Relaxed structures: P212121 GeF2(011) on P42/mnm MgF2(100)

1 cell of GeF2(011) on 3 of MgF2(100), with [100] along [010]; the film is strained by +4.0% and −3.8% in the plane and −0.4% along its normal. The learned potential PET-MAD placed the film on the substrate, for up to three pairs of terminations. DFT then relaxed up to 6 Å on each side of the interface, with the rest of the substrate held and the rest of the film rigid, and the same atoms of each slab alone.

The interface (88 F, 20 Ge and 24 Mg atoms), relaxed in r2SCAN+rVV10:
132
Lattice="0 4.5863 0 -9.08 0 0 0 0 53.76" pbc="T T F"
F -6.054 1.638 6.984
F -3.028 1.638 6.984
F -0.001 1.638 6.984
Mg -7.567 2.237 7.966
Mg -4.541 2.237 7.966
Mg -1.514 2.237 7.966
F -6.054 3.308 8.813
F -3.027 3.308 8.813
F 0 3.308 8.813
F -7.567 0.953 9.426
F -4.541 0.953 9.426
F -1.514 0.953 9.426
Mg -6.054 0.003 10.304
Mg -3.027 0.003 10.304
Mg -0.001 0.003 10.304
F -7.567 3.659 11.192
F -4.54 3.659 11.192
F -1.514 3.659 11.192
F -6.053 1.375 11.713
F -3.027 1.375 11.713
F 0 1.375 11.713
Mg -7.567 2.293 12.613
Mg -4.54 2.293 12.613
Mg -1.513 2.293 12.613
F -6.053 3.198 13.518
F -3.027 3.198 13.518
F 0 3.198 13.518
F -7.567 0.905 14.002
F -4.54 0.905 14.002
F -1.513 0.905 14.002
Mg -6.053 0 14.907
Mg -3.027 0 14.907
Mg 0 0 14.907
F -7.567 3.682 15.811
F -4.54 3.682 15.811
F -1.513 3.682 15.811
F -6.053 1.388 16.295
F -3.027 1.388 16.295
F 0 1.388 16.295
Mg -7.567 2.293 17.2
Mg -4.54 2.293 17.2
Mg -1.513 2.293 17.2
F -6.053 3.198 18.105
F -3.027 3.198 18.105
F 0 3.198 18.105
F -7.567 0.905 18.588
F -4.54 0.905 18.588
F -1.513 0.905 18.588
Mg -6.053 0 19.493
Mg -3.027 0 19.493
Mg 0 0 19.493
F -7.567 3.675 20.413
F -4.543 3.672 20.394
F -1.509 3.668 20.399
F -9.066 1.369 20.93
F -6.069 1.384 20.909
F -3.023 1.356 20.908
Mg -4.563 2.285 21.788
Mg -1.496 2.276 21.795
Mg -7.557 2.324 21.856
F -3.029 3.186 22.636
F -6.026 3.242 22.746
F -0.019 3.236 22.729
F -4.516 0.953 23.227
F -7.552 0.961 23.261
F -1.554 0.956 23.288
Mg -3.06 4.496 24
Mg -9.05 0.016 24.173
Mg -6.032 0.017 24.229
F -1.582 3.673 24.982
F -7.564 3.824 25.122
F -4.443 3.847 25.122
F -0.193 1.421 25.602
F -5.904 1.464 25.605
Ge -1.698 2.084 26.446
Ge -5.177 2.003 27.219
F -0.715 3.304 27.335
F -6.988 2.68 27.614
Ge -7.838 4.449 27.63
F -5.801 0.376 27.949
F -1.259 1.161 28.426
F -3.598 0.761 29.432
F -8.041 4.059 29.489
Ge -1.989 0.064 29.779
Ge -8.017 2.384 30.754
F -1.715 1.497 31.208
F -6.287 3.002 31.186
F -3.738 3.344 31.625
F -8.8 3.564 31.909
Ge -5.121 4.569 31.871
F -7.596 1.274 32.847
Ge -2.163 2.345 32.9
F -3.428 1.059 33.172
F -5.442 3.835 33.581
F -0.898 0.805 33.721
Ge -8.299 0.034 34.019
Ge -5.394 2.292 35.083
F -3.695 3.004 35.443
F -8.132 1.516 35.502
F -1.151 3.283 35.873
Ge -2.482 4.569 36.143
F -6.161 3.564 36.181
F -4.957 1.274 37.119
Ge -8.604 2.345 37.172
F -0.788 1.059 37.444
F -2.803 3.835 37.853
F -7.339 0.805 37.992
Ge -5.66 0.034 38.291
Ge -2.755 2.292 39.354
F -1.056 3.004 39.714
F -5.493 1.516 39.773
F -7.592 3.283 40.144
Ge -8.923 4.569 40.414
F -3.522 3.564 40.452
F -2.318 1.274 41.39
Ge -5.965 2.345 41.443
F -7.229 1.059 41.715
F -0.19 3.805 42.119
F -4.696 0.748 42.284
Ge -3.02 0.029 42.566
Ge -0.017 2.261 43.641
F -7.439 2.932 43.869
F -2.91 1.552 44.168
F -4.777 3.342 44.616
Ge -6.151 0.104 44.949
F -0.698 3.634 44.857
F -8.661 1.243 45.789
Ge -3.393 2.365 45.805
F -4.668 1.037 46.099
F -6.623 3.82 46.423
F -1.966 0.678 46.618
Ge -0.339 4.412 46.688

The strained slab of P212121 GeF2(011) alone (40 F and 20 Ge atoms), relaxed in r2SCAN+rVV10:
60
Lattice="0 4.5863 0 -9.08 0 0 0 0 33.6" pbc="T T F"
Ge -1.603 2.161 6.815
F -9.041 2.985 6.911
F -4.302 1.576 7.105
F -6.347 3.302 7.37
Ge -7.616 0.04 7.691
F -2.341 3.592 7.714
F -1.237 1.38 8.643
Ge -4.866 2.404 8.577
F -6.196 1.023 8.859
F -8.056 3.834 9.336
F -3.569 0.668 9.639
Ge -1.907 4.58 9.836
Ge -8.03 2.278 10.938
F -6.329 2.995 11.303
F -1.699 1.516 11.364
F -3.744 3.306 11.745
F -8.783 3.535 12.041
Ge -5.103 4.54 12.003
F -7.579 1.245 12.979
Ge -2.146 2.316 13.032
F -3.41 1.03 13.304
F -5.425 3.806 13.713
F -0.88 0.776 13.852
Ge -8.282 0.006 14.151
Ge -5.377 2.263 15.214
F -8.115 1.488 15.633
F -3.677 2.975 15.574
F -1.133 3.254 16.004
F -6.143 3.535 16.312
Ge -2.464 4.54 16.274
F -4.94 1.245 17.25
Ge -8.586 2.316 17.303
F -0.771 1.03 17.575
F -2.786 3.806 17.984
F -7.321 0.776 18.123
Ge -5.642 0.006 18.422
Ge -2.737 2.263 19.485
F -1.038 2.975 19.846
F -5.475 1.488 19.904
F -7.574 3.254 20.276
Ge -8.905 4.54 20.545
F -3.504 3.535 20.584
F -2.3 1.245 21.521
Ge -5.947 2.316 21.574
F -7.211 1.03 21.846
F -0.172 3.777 22.251
F -4.678 0.72 22.415
Ge -3.002 0 22.698
Ge 0.001 2.232 23.772
F -7.421 2.903 24
F -2.892 1.523 24.299
F -4.759 3.314 24.747
F -0.681 3.605 24.988
Ge -6.133 0.075 25.081
F -8.643 1.214 25.92
Ge -3.376 2.337 25.937
F -4.65 1.008 26.23
F -6.606 3.791 26.554
F -1.948 0.649 26.749
Ge -0.322 4.383 26.819
